Relaxed point defects in LaIr2Al9 (I41/amd)

Each is one defect in a periodic cell, named by the atoms that it adds and removes. Nearby atoms may have rearranged, and its site needn't be the most stable one. Unless it was free, the lattice is the bulk crystal's, which may come from another functional.

One interstitial H atom (Al18HIr4La2), relaxed in r2SCAN with the lattice free:
25
Lattice="0 -0.0071 -7.0287 -5.341 5.3705 -17.5661 5.341 5.3705 -17.5661" pbc="T T T"
Ir -0.028 10.701 -38.739
Al -0.028 8.011 -30.802
Ir 2.67 8.019 -29.906
Al -3.24 6.715 -27.695
Al 3.183 6.715 -27.695
La -0.028 8.014 -27.29
Al -2.196 6.713 -25.079
Al 2.14 6.713 -25.079
Al -4.039 5.861 -23.29
Al 3.982 5.861 -23.29
Al -1.347 5.874 -22.437
Al 1.291 5.874 -22.437
Al -1.342 4.83 -19.787
Al 1.286 4.83 -19.787
Al -4.078 4.769 -18.948
Al 4.021 4.769 -18.948
Ir -0.028 5.361 -17.6
Al -2.19 3.983 -17.181
Al 2.133 3.983 -17.181
La -0.028 2.776 -14.974
Al -3.214 3.964 -14.529
Al 3.158 3.964 -14.529
Ir 2.614 2.648 -12.34
Al -0.028 2.693 -11.412
H -0.028 1.033 -6.673
